Relaxed structures from a DFT study of a Si dangling bond (backed by three C) near the interface of SiO2 on the polar faces of 4H-SiC (model 3)

They can include metastable forms and reference structures, such as a clean host or a free molecule. Learned potentials proposed many of the starting structures, and made any amorphous part.

A reaction's end (C91H9O62Si119, charge +1), relaxed in r2SCAN:
281
Lattice="11.0972 0 0 -0.4268 11.089 0 -0.2774 0.1456 26.3739" pbc="T T T"
C 4.123 4.499 0.593
C 3.272 7.488 0.58
C 0.037 0.055 0.737
C 8.031 0.79 0.66
C 5.028 1.528 0.686
C 1.958 2.186 0.74
C 10.128 3.014 0.716
C 7.135 3.767 0.665
C 1.153 5.223 0.732
C 6.311 6.711 0.748
C 5.507 9.648 0.665
C 9.296 5.969 0.782
C 0.332 8.175 0.78
C 8.508 8.985 0.809
C 2.414 10.413 0.831
Si 3.715 2.755 1.219
Si 9.771 1.265 1.259
Si 6.737 2.03 1.294
Si 0.725 3.5 1.32
Si 8.848 4.244 1.306
Si 5.849 4.983 1.29
Si 2.865 5.742 1.251
Si 8.028 7.206 1.328
Si 5.011 7.944 1.286
Si 4.188 10.887 1.267
Si -0.106 6.458 1.353
Si 2.027 8.66 1.361
Si 10.228 9.449 1.391
Si 7.172 10.187 1.355
Si 1.623 0.546 1.607
C 9.728 1.278 3.189
C 6.726 2.023 3.188
C 3.721 2.762 3.154
C 0.746 3.5 3.218
C 8.854 4.238 3.205
C 5.858 4.982 3.184
C 2.883 5.731 3.168
C -0.098 6.461 3.241
C 8.015 7.218 3.219
C 5.008 7.942 3.188
C 7.164 10.165 3.231
C 4.168 10.89 3.188
C 2.038 8.667 3.252
C 10.175 9.427 3.273
C 1.613 0.545 3.4
Si 6.299 0.3 3.834
Si 8.438 2.51 3.822
Si 5.436 3.257 3.805
Si 2.457 4.002 3.813
Si 10.564 4.737 3.845
Si 7.575 5.476 3.822
Si 4.582 6.216 3.817
Si 6.722 8.433 3.833
Si 3.742 9.17 3.846
Si 3.343 1.05 3.871
Si 0.31 1.794 3.892
Si 1.61 6.945 3.857
Si 9.725 7.697 3.864
Si 0.766 9.887 3.931
Si 8.878 10.654 3.857
C 6.3 0.295 5.733
C 8.436 2.512 5.728
C 5.441 3.257 5.712
C 2.461 4.001 5.725
C 10.571 4.739 5.746
C 7.577 5.475 5.725
C 4.586 6.217 5.721
C 6.721 8.428 5.734
C 3.74 9.174 5.748
C 3.329 1.046 5.764
C 0.32 1.788 5.778
C 1.611 6.951 5.756
C 9.719 7.695 5.761
C 0.761 9.902 5.81
C 8.868 10.648 5.756
Si 6.723 2.023 6.338
Si 8.863 4.243 6.343
Si 5.865 4.984 6.337
Si 1.611 0.554 6.391
Si 9.712 1.286 6.371
Si 3.741 2.775 6.358
Si 0.757 3.514 6.373
Si 2.887 5.721 6.363
Si -0.096 6.464 6.373
Si 8.006 7.2 6.352
Si 5.013 7.936 6.358
Si 2.042 8.67 6.396
Si 10.143 9.416 6.396
Si 7.155 10.15 6.356
Si 4.171 10.895 6.371
C 6.72 2.019 8.229
C 3.733 2.773 8.248
C 8.87 4.247 8.234
C 5.862 4.985 8.232
C 8.012 7.202 8.246
C 1.606 0.555 8.294
C 9.716 1.281 8.255
C 0.761 3.514 8.272
C 2.883 5.724 8.264
C -0.09 6.474 8.274
C 5.01 7.933 8.256
C 2.037 8.675 8.293
C 10.145 9.42 8.296
C 7.155 10.142 8.252
C 4.162 10.892 8.261
Si 7.154 3.752 8.828
Si 10.99 0.06 8.915
Si 8.007 0.783 8.854
Si 5.003 1.537 8.865
Si 2.041 2.284 8.912
Si 10.146 3.004 8.868
Si 4.152 4.489 8.882
Si 1.182 5.238 8.901
Si 9.298 5.976 8.864
Si 6.305 6.711 8.855
Si 3.307 7.438 8.914
Si 0.332 8.196 8.925
Si 8.44 8.918 8.899
Si 5.443 9.658 8.876
Si 2.458 10.403 8.909
C 8 0.771 10.733
C 7.159 3.755 10.699
C 6.311 6.714 10.746
C -0.114 0.071 10.841
C 4.991 1.537 10.756
C 2.042 2.29 10.83
C 10.146 2.994 10.755
C 4.143 4.492 10.785
C 1.177 5.24 10.817
C 9.314 5.981 10.763
C 3.297 7.434 10.833
C 8.451 8.908 10.826
C 5.441 9.651 10.768
C 2.453 10.408 10.811
C 0.337 8.21 10.861
Si 6.718 2.022 11.282
Si 8.875 4.241 11.309
Si 5.872 4.982 11.308
Si 1.61 0.562 11.439
Si 9.661 1.296 11.423
Si 0.736 3.513 11.415
Si -0.085 6.474 11.424
Si 8.013 7.161 11.395
Si 5.02 7.924 11.389
Si 7.147 10.145 11.381
Si 4.17 10.895 11.389
Si 3.758 2.781 11.467
Si 2.874 5.705 11.478
Si 2.055 8.701 11.488
Si 10.149 9.445 11.465
C 6.713 2.002 13.096
C 8.902 4.256 13.137
C 5.857 4.992 13.128
C 1.604 0.592 13.326
C 0.705 3.526 13.301
C 5.031 7.886 13.267
C 7.137 10.117 13.262
C 4.189 10.889 13.278
C 9.613 1.301 13.354
C 2.862 5.684 13.45
C -0.062 6.491 13.403
C 8.022 7.116 13.377
C 2.085 8.728 13.433
C 3.788 2.788 13.456
C 10.154 9.466 13.504
Si 9.716 7.7 13.733
Si 6.318 0.342 13.778
Si 0.238 1.799 13.85
Si 6.728 8.374 13.85
Si 3.361 1.03 13.927
Si 8.279 2.651 13.866
Si 5.642 3.302 13.896
Si 10.501 4.747 13.904
Si 7.53 5.245 13.897
Si 4.635 6.144 13.873
Si 3.862 9.17 13.969
Si 8.76 10.678 14.008
Si 2.385 3.918 14.058
Si 1.669 7.011 14.054
Si 0.83 10.003 14.08
C 7.161 3.723 15.12
O 6.451 0.558 15.394
O 3.42 0.842 15.547
O 0.084 1.865 15.461
O 10.2 4.866 15.53
O 4.871 5.949 15.48
O 6.722 8.25 15.477
O 4.239 9.141 15.6
O 8.456 10.669 15.641
O 2.039 3.637 15.688
O 1.737 7.212 15.69
O 1.011 10.242 15.724
H 9.955 7.741 15.942
H 9.197 7.773 15.922
H 7.162 3.71 16.205
Si 1.005 2.642 16.534
Si 5.555 8.743 16.507
Si 7.108 11.112 16.468
Si 2.403 0.167 16.611
Si 10.506 4.878 17.125
Si 4.722 6.041 17.081
Si 1.867 6.751 17.247
O 1.699 1.442 17.347
O 6.308 9.949 17.285
O 7.918 1.208 17.469
O -0.02 3.417 17.516
O 0.596 5.856 17.509
O 3.182 5.866 17.473
O 5.221 7.529 17.515
O 5.521 4.854 17.797
O 2.733 10.524 17.816
O 9.317 5.511 18.026
O 1.834 7.848 18.426
Si 7.614 1.668 18.972
O 7.053 3.182 19.008
Si 5.735 4.096 19.213
O 10.513 7.648 19.416
Si 2.593 10.528 19.435
Si 9.626 6.272 19.462
O 4.478 3.164 19.621
O 6.54 0.678 19.689
Si 0.914 8.219 19.729
O 9.011 1.607 19.784
O 1.163 9.829 19.833
O 3.844 9.611 19.919
O 8.178 6.682 20.02
O 3.075 0.937 20.06
O 5.986 5.216 20.345
O 10.426 5.165 20.349
O 5.881 7.867 20.513
Si 3.856 2.178 20.763
Si 6.772 6.552 20.802
Si 4.783 8.931 21.05
O 1.357 7.619 21.173
Si 6.289 0.598 21.306
Si 9.065 1.689 21.395
O 5.037 1.543 21.674
O 2.929 3.051 21.748
O 9.416 3.19 21.833
Si 10.363 4.492 21.822
O 5.589 10.157 21.758
O 10.139 0.657 22.002
O 7.614 1.232 21.983
O 2.798 5.697 22.089
O 3.813 8.129 22.051
Si 2.469 7.272 22.303
O 0.701 4.137 22.441
O 7.108 6.384 22.378
Si 2.302 4.251 22.623
O 9.653 5.578 22.763
O 8.738 9.636 23.249
Si 8.266 5.998 23.431
Si 9.505 11.053 23.441
O 2.011 7.596 23.86
O -0.123 11.011 24.109
O 2.715 4.185 24.204
O 8.67 7.278 24.311
Si 8.058 8.741 24.416
O 9.035 0.834 24.458
O 7.794 4.9 24.49
O 6.451 8.615 24.515
O 5.291 4.149 24.595
O 7.136 2.427 24.654
O 4.077 6.412 24.75
O 3.958 9.116 24.678
O 5.964 11.102 24.654
Si 3.167 7.736 25.045
Si 3.923 4.828 25.098
Si 7.595 0.991 25.179
Si 6.766 3.879 25.185
Si 5.386 9.675 25.181
Si 0.826 0.391 25.553
O 1.365 1.966 25.694
O 8.54 9.443 25.784
O 1.748 10.547 25.781
H 4.758 1.655 25.961
H 9.884 3.184 25.991
H 0.822 5.364 26.007
H 6.051 6.856 26.026
H 9.055 6.13 26.067
H 0.054 8.332 26.055

A reaction's end (C91H9O62Si119, charge +1), relaxed in r2SCAN:
281
Lattice="11.0972 0 0 -0.4268 11.089 0 -0.2774 0.1456 26.3739" pbc="T T T"
C 4.124 4.497 0.592
C 3.272 7.486 0.58
C 0.037 0.053 0.737
C 8.031 0.788 0.661
C 5.029 1.526 0.686
C 1.959 2.184 0.739
C 10.129 3.012 0.717
C 7.137 3.766 0.664
C 1.154 5.221 0.732
C 6.311 6.71 0.747
C 5.507 9.645 0.665
C 9.297 5.967 0.782
C 0.332 8.174 0.78
C 8.508 8.985 0.81
C 2.415 10.411 0.832
Si 3.715 2.753 1.22
Si 9.771 1.263 1.26
Si 6.737 2.028 1.295
Si 0.726 3.498 1.321
Si 8.849 4.243 1.308
Si 5.85 4.982 1.29
Si 2.865 5.74 1.251
Si 8.028 7.205 1.33
Si 5.011 7.941 1.288
Si 4.188 10.885 1.269
Si -0.105 6.457 1.354
Si 2.027 8.659 1.363
Si 10.228 9.447 1.393
Si 7.172 10.184 1.358
Si 1.624 0.545 1.608
C 9.729 1.275 3.19
C 6.726 2.022 3.188
C 3.722 2.761 3.153
C 0.746 3.498 3.218
C 8.854 4.236 3.205
C 5.859 4.98 3.183
C 2.884 5.729 3.167
C -0.098 6.459 3.241
C 8.016 7.216 3.219
C 5.009 7.941 3.188
C 7.164 10.163 3.232
C 4.168 10.888 3.188
C 2.039 8.665 3.252
C 10.176 9.425 3.273
C 1.614 0.543 3.4
Si 6.3 0.298 3.835
Si 8.439 2.509 3.823
Si 5.436 3.256 3.805
Si 2.458 4 3.814
Si 10.565 4.735 3.847
Si 7.576 5.475 3.823
Si 4.583 6.215 3.818
Si 6.722 8.431 3.835
Si 3.742 9.168 3.848
Si 3.344 1.048 3.872
Si 0.31 1.793 3.892
Si 1.61 6.943 3.858
Si 9.725 7.695 3.865
Si 0.767 9.885 3.932
Si 8.878 10.652 3.859
C 6.301 0.293 5.734
C 8.436 2.511 5.727
C 5.442 3.255 5.711
C 2.462 3.999 5.724
C 10.572 4.738 5.746
C 7.577 5.474 5.725
C 4.587 6.216 5.721
C 6.721 8.426 5.735
C 3.74 9.172 5.749
C 3.33 1.044 5.763
C 0.321 1.786 5.777
C 1.611 6.949 5.756
C 9.719 7.693 5.762
C 0.761 9.899 5.81
C 8.869 10.646 5.757
Si 6.723 2.022 6.338
Si 8.863 4.242 6.345
Si 5.865 4.983 6.338
Si 1.612 0.552 6.391
Si 9.713 1.284 6.37
Si 3.742 2.773 6.357
Si 0.758 3.513 6.372
Si 2.888 5.719 6.364
Si -0.095 6.462 6.377
Si 8.007 7.198 6.356
Si 5.014 7.935 6.361
Si 2.042 8.667 6.398
Si 10.143 9.413 6.399
Si 7.156 10.147 6.358
Si 4.172 10.893 6.372
C 6.72 2.018 8.227
C 3.734 2.771 8.246
C 8.871 4.247 8.233
C 5.862 4.984 8.232
C 8.013 7.201 8.247
C 1.607 0.552 8.292
C 9.716 1.279 8.253
C 0.763 3.512 8.269
C 2.883 5.722 8.264
C -0.09 6.472 8.275
C 5.01 7.932 8.258
C 2.037 8.672 8.295
C 10.145 9.417 8.297
C 7.157 10.139 8.254
C 4.163 10.889 8.262
Si 8.007 0.781 8.849
Si 7.155 3.752 8.827
Si 10.991 0.056 8.914
Si 5.003 1.535 8.863
Si 2.041 2.282 8.909
Si 10.147 3.005 8.862
Si 4.153 4.487 8.881
Si 1.181 5.237 8.906
Si 9.299 5.978 8.873
Si 6.308 6.71 8.862
Si 3.308 7.436 8.916
Si 0.331 8.192 8.932
Si 8.442 8.913 8.907
Si 5.445 9.655 8.877
Si 2.458 10.399 8.908
C 8 0.77 10.73
C 10.147 2.997 10.748
C 7.159 3.754 10.697
C 6.316 6.714 10.748
C -0.114 0.064 10.834
C 4.992 1.534 10.755
C 2.042 2.287 10.826
C 4.143 4.488 10.783
C 1.175 5.24 10.816
C 9.315 5.984 10.767
C 3.299 7.431 10.837
C 8.452 8.904 10.834
C 5.443 9.649 10.774
C 2.454 10.403 10.811
C 0.338 8.206 10.862
Si 6.718 2.024 11.274
Si 8.876 4.248 11.304
Si 5.871 4.984 11.304
Si 1.607 0.559 11.431
Si 9.669 1.299 11.393
Si 0.738 3.515 11.408
Si 8.019 7.156 11.433
Si 5.024 7.917 11.392
Si 7.154 10.14 11.37
Si 4.168 10.892 11.385
Si 3.757 2.779 11.462
Si 2.87 5.7 11.476
Si -0.089 6.476 11.459
Si 2.05 8.694 11.489
Si 10.153 9.432 11.485
C 6.712 2.003 13.092
C 8.902 4.259 13.132
C 5.853 4.989 13.124
C 1.605 0.59 13.323
C 9.613 1.312 13.334
C 0.701 3.518 13.299
C 5.03 7.887 13.276
C 7.141 10.119 13.278
C 4.188 10.884 13.278
C -0.066 6.49 13.384
C 8.021 7.114 13.375
C 2.078 8.722 13.436
C 3.787 2.782 13.457
C 2.862 5.677 13.452
C 10.158 9.459 13.474
Si 6.313 0.345 13.753
Si 0.243 1.796 13.835
Si 3.358 1.027 13.922
Si 8.274 2.668 13.855
Si 5.638 3.307 13.891
Si 10.508 4.764 13.89
Si 7.531 5.266 13.884
Si 4.632 6.141 13.869
Si 6.737 8.353 13.855
Si 8.798 10.671 13.861
Si 1.643 6.994 14.047
Si 9.712 7.677 14.018
Si 3.849 9.161 13.966
Si 2.38 3.911 14.05
Si 0.814 9.995 14.065
C 7.158 3.729 15.114
O 6.446 0.556 15.385
O 3.413 0.83 15.547
O 0.043 1.812 15.461
O 10.206 4.835 15.52
O 4.888 5.962 15.479
H 9.703 7.671 15.503
O 6.725 8.346 15.49
O 4.211 9.145 15.607
O 2.014 3.599 15.679
O 1.74 7.192 15.686
O 0.976 10.249 15.721
O 8.497 10.783 15.701
H 9.683 0.135 16.132
H 7.162 3.735 16.2
Si 0.975 2.623 16.526
Si 5.522 8.743 16.505
Si 6.982 11.153 16.541
Si 2.391 0.154 16.603
Si 10.499 4.872 17.111
Si 4.722 6.04 17.076
Si 1.858 6.733 17.237
O 1.664 1.419 17.34
O 6.242 9.966 17.326
O 7.919 1.216 17.503
O -0.062 3.388 17.501
O 0.617 5.804 17.523
O 3.186 5.862 17.47
O 5.221 7.529 17.517
O 5.522 4.856 17.799
O 2.728 10.521 17.811
O 9.316 5.506 18.016
O 1.824 7.834 18.417
Si 7.612 1.701 19.018
O 7.053 3.206 19.028
Si 5.722 4.112 19.221
O 10.508 7.639 19.42
Si 2.589 10.522 19.431
Si 9.621 6.261 19.453
O 4.477 3.16 19.619
O 6.538 0.695 19.701
Si 0.912 8.205 19.723
O 9.017 1.624 19.803
O 1.161 9.819 19.826
O 3.848 9.614 19.913
O 8.171 6.667 20.014
O 3.071 0.933 20.054
O 10.416 5.151 20.342
O 5.96 5.231 20.354
O 5.89 7.88 20.515
Si 3.846 2.177 20.761
Si 6.77 6.557 20.805
Si 4.782 8.935 21.05
O 1.358 7.612 21.169
Si 6.28 0.605 21.322
Si 9.067 1.697 21.42
O 5.024 1.547 21.679
O 2.915 3.052 21.737
Si 10.363 4.502 21.825
O 5.585 10.163 21.76
O 9.421 3.194 21.86
O 10.133 0.649 22.007
O 7.607 1.246 21.989
O 3.811 8.132 22.046
O 2.805 5.698 22.088
Si 2.47 7.271 22.303
O 0.701 4.152 22.446
O 7.106 6.385 22.38
Si 2.304 4.255 22.624
O 9.654 5.597 22.752
O 8.737 9.629 23.251
Si 8.266 5.998 23.432
Si 9.504 11.044 23.449
O 2.01 7.597 23.857
O -0.123 11.007 24.111
O 2.722 4.18 24.2
O 8.662 7.274 24.32
Si 8.053 8.738 24.419
O 9.03 0.832 24.456
O 7.807 4.884 24.479
O 6.446 8.613 24.512
O 5.298 4.159 24.593
O 7.129 2.422 24.656
O 4.074 6.412 24.747
O 3.955 9.116 24.677
O 5.963 11.098 24.652
Si 3.164 7.736 25.047
Si 3.927 4.828 25.099
Si 7.592 0.988 25.183
Si 6.77 3.877 25.185
Si 5.383 9.673 25.183
Si 0.826 0.389 25.556
O 1.365 1.964 25.693
O 8.535 9.444 25.784
O 1.749 10.544 25.78
H 4.759 1.653 25.961
H 9.884 3.182 25.992
H 0.822 5.362 26.006
H 6.052 6.855 26.026
H 9.057 6.127 26.067
H 0.055 8.331 26.056

A reaction's end (C91H9O62Si119, charge +1), relaxed in r2SCAN:
281
Lattice="11.0972 0 0 -0.4268 11.089 0 -0.2774 0.1456 26.3739" pbc="T T T"
C 4.124 4.498 0.593
C 3.272 7.487 0.58
C 0.038 0.054 0.736
C 8.031 0.79 0.659
C 5.029 1.527 0.686
C 1.959 2.186 0.739
C 10.129 3.014 0.716
C 7.136 3.766 0.665
C 1.154 5.223 0.732
C 6.311 6.711 0.748
C 5.508 9.647 0.664
C 9.297 5.969 0.781
C 0.332 8.175 0.779
C 8.508 8.985 0.808
C 2.415 10.412 0.831
Si 3.716 2.754 1.219
Si 9.771 1.264 1.258
Si 6.737 2.029 1.294
Si 0.726 3.499 1.32
Si 8.848 4.244 1.306
Si 5.85 4.983 1.289
Si 2.866 5.741 1.25
Si 8.028 7.206 1.328
Si 5.011 7.943 1.286
Si 4.189 10.886 1.267
Si -0.105 6.458 1.353
Si 2.028 8.659 1.361
Si 10.228 9.448 1.391
Si 7.172 10.186 1.355
Si 1.624 0.546 1.607
C 9.729 1.277 3.189
C 6.726 2.023 3.188
C 3.722 2.762 3.154
C 0.746 3.499 3.218
C 8.854 4.237 3.205
C 5.859 4.981 3.184
C 2.884 5.731 3.167
C -0.098 6.46 3.241
C 8.016 7.217 3.219
C 5.009 7.942 3.187
C 7.164 10.164 3.23
C 4.168 10.889 3.188
C 2.039 8.667 3.252
C 10.176 9.426 3.273
C 1.614 0.544 3.4
Si 6.3 0.299 3.833
Si 8.438 2.51 3.822
Si 5.436 3.256 3.804
Si 2.458 4.002 3.813
Si 10.565 4.736 3.845
Si 7.576 5.475 3.822
Si 4.583 6.216 3.817
Si 6.722 8.433 3.833
Si 3.743 9.17 3.846
Si 3.344 1.049 3.871
Si 0.31 1.794 3.891
Si 1.61 6.944 3.857
Si 9.725 7.697 3.863
Si 0.767 9.887 3.93
Si 8.879 10.654 3.857
C 6.3 0.295 5.733
C 8.436 2.512 5.727
C 5.442 3.256 5.712
C 2.462 4 5.725
C 10.572 4.739 5.746
C 7.577 5.475 5.725
C 4.587 6.217 5.721
C 6.721 8.428 5.734
C 3.74 9.174 5.748
C 3.329 1.046 5.764
C 0.32 1.788 5.778
C 1.612 6.951 5.756
C 9.72 7.695 5.761
C 0.762 9.901 5.809
C 8.869 10.648 5.756
Si 6.723 2.023 6.338
Si 8.863 4.242 6.343
Si 5.865 4.983 6.336
Si 1.612 0.554 6.391
Si 9.713 1.285 6.371
Si 3.742 2.774 6.358
Si 0.758 3.514 6.373
Si 2.888 5.72 6.363
Si -0.095 6.464 6.373
Si 8.007 7.2 6.352
Si 5.014 7.936 6.358
Si 2.042 8.67 6.396
Si 10.144 9.416 6.396
Si 7.155 10.149 6.356
Si 4.172 10.895 6.371
C 6.72 2.019 8.229
C 3.734 2.773 8.248
C 8.871 4.246 8.234
C 5.862 4.984 8.232
C 8.013 7.202 8.246
C 1.606 0.555 8.294
C 9.716 1.28 8.255
C 0.761 3.513 8.272
C 2.883 5.724 8.264
C -0.09 6.473 8.274
C 5.01 7.933 8.256
C 2.037 8.675 8.293
C 10.145 9.42 8.296
C 7.156 10.141 8.252
C 4.163 10.892 8.261
Si 7.155 3.752 8.829
Si 10.99 0.06 8.915
Si 8.007 0.783 8.854
Si 5.003 1.537 8.865
Si 2.041 2.283 8.912
Si 10.147 3.003 8.868
Si 4.153 4.489 8.882
Si 1.182 5.237 8.901
Si 9.298 5.976 8.864
Si 6.306 6.71 8.856
Si 3.307 7.438 8.914
Si 0.332 8.196 8.925
Si 8.44 8.917 8.899
Si 5.444 9.658 8.876
Si 2.459 10.403 8.909
C 8.001 0.771 10.733
C 7.159 3.755 10.699
C 6.312 6.714 10.746
C -0.114 0.07 10.841
C 4.992 1.536 10.756
C 2.042 2.29 10.83
C 10.147 2.993 10.756
C 4.144 4.491 10.785
C 1.178 5.239 10.817
C 9.314 5.981 10.763
C 3.298 7.434 10.833
C 8.451 8.908 10.826
C 5.441 9.651 10.768
C 2.454 10.407 10.811
C 0.338 8.21 10.861
Si 6.718 2.022 11.282
Si 8.875 4.241 11.309
Si 5.872 4.982 11.308
Si 1.61 0.562 11.439
Si 9.661 1.295 11.424
Si 0.736 3.513 11.415
Si -0.085 6.474 11.425
Si 8.014 7.16 11.395
Si 5.02 7.923 11.389
Si 7.148 10.144 11.382
Si 4.17 10.894 11.39
Si 3.758 2.78 11.467
Si 2.875 5.705 11.478
Si 2.055 8.7 11.488
Si 10.149 9.444 11.465
C 6.713 2.002 13.096
C 8.902 4.256 13.137
C 5.858 4.992 13.129
C 1.604 0.592 13.326
C 0.705 3.526 13.302
C 5.031 7.886 13.267
C 7.138 10.117 13.263
C 4.189 10.889 13.278
C 9.613 1.3 13.355
C 2.863 5.684 13.449
C -0.061 6.491 13.404
C 8.023 7.115 13.378
C 2.085 8.728 13.433
C 3.788 2.788 13.456
C 10.155 9.466 13.504
Si 9.716 7.7 13.734
Si 6.318 0.342 13.778
Si 3.361 1.03 13.927
Si 0.238 1.799 13.851
Si 8.279 2.65 13.866
Si 5.642 3.302 13.896
Si 10.501 4.747 13.904
Si 7.53 5.244 13.898
Si 4.635 6.144 13.874
Si 6.728 8.373 13.851
Si 3.863 9.17 13.97
Si 8.76 10.678 14.009
Si 2.386 3.918 14.058
Si 1.67 7.011 14.054
Si 0.831 10.002 14.08
C 7.161 3.722 15.12
O 6.45 0.558 15.394
O 3.42 0.841 15.548
O 0.084 1.866 15.461
O 10.198 4.864 15.53
O 4.87 5.947 15.48
O 6.722 8.248 15.478
O 4.24 9.141 15.599
O 8.456 10.67 15.642
O 2.04 3.637 15.688
O 1.74 7.214 15.689
O 1.011 10.242 15.724
H 9.197 7.759 15.925
H 9.956 7.753 15.944
H 7.162 3.71 16.206
Si 1.006 2.643 16.535
Si 5.556 8.742 16.508
Si 7.108 11.111 16.468
Si 2.403 0.167 16.612
Si 10.505 4.878 17.125
Si 4.72 6.04 17.081
Si 1.867 6.752 17.246
O 1.699 1.443 17.347
O 6.308 9.948 17.286
O 7.915 1.209 17.469
O -0.018 3.419 17.516
O 0.593 5.86 17.505
O 3.18 5.865 17.474
O 5.219 7.528 17.515
O 5.52 4.854 17.799
O 2.732 10.523 17.816
O 9.316 5.509 18.026
O 1.833 7.847 18.427
Si 7.612 1.668 18.973
O 7.051 3.182 19.011
Si 5.733 4.096 19.214
O 10.512 7.647 19.418
Si 2.592 10.527 19.436
Si 9.626 6.269 19.463
O 4.476 3.164 19.621
O 6.539 0.678 19.689
Si 0.913 8.218 19.73
O 9.01 1.607 19.784
O 1.162 9.828 19.834
O 3.844 9.61 19.919
O 8.178 6.678 20.023
O 3.074 0.936 20.059
O 5.983 5.216 20.346
O 10.428 5.162 20.347
O 5.882 7.867 20.512
Si 3.855 2.177 20.763
Si 6.771 6.551 20.803
Si 4.783 8.931 21.05
O 1.356 7.618 21.174
Si 6.288 0.597 21.306
Si 9.064 1.689 21.394
O 5.035 1.543 21.674
O 2.926 3.049 21.747
O 9.417 3.189 21.833
Si 10.363 4.492 21.821
O 5.588 10.156 21.758
O 10.138 0.655 22.001
O 7.613 1.232 21.983
O 3.813 8.127 22.05
O 2.797 5.696 22.089
Si 2.469 7.271 22.303
O 0.699 4.138 22.444
O 7.105 6.384 22.38
Si 2.302 4.25 22.623
O 9.65 5.579 22.758
O 8.739 9.635 23.249
Si 8.265 5.997 23.43
Si 9.505 11.052 23.44
O 2.011 7.595 23.86
O -0.122 11.011 24.108
O 2.716 4.184 24.204
O 8.67 7.277 24.31
Si 8.058 8.74 24.415
O 9.035 0.833 24.457
O 7.797 4.897 24.489
O 6.451 8.614 24.514
O 5.292 4.15 24.595
O 7.136 2.426 24.654
O 4.078 6.412 24.749
O 3.959 9.116 24.677
O 5.964 11.101 24.653
Si 3.167 7.736 25.045
Si 3.924 4.828 25.098
Si 7.595 0.99 25.178
Si 6.767 3.878 25.184
Si 5.386 9.674 25.18
Si 0.826 0.391 25.553
O 1.365 1.966 25.693
O 8.54 9.442 25.783
O 1.748 10.546 25.78
H 4.759 1.655 25.961
H 9.885 3.184 25.991
H 0.823 5.363 26.006
H 6.052 6.856 26.026
H 9.055 6.129 26.066
H 0.055 8.332 26.055
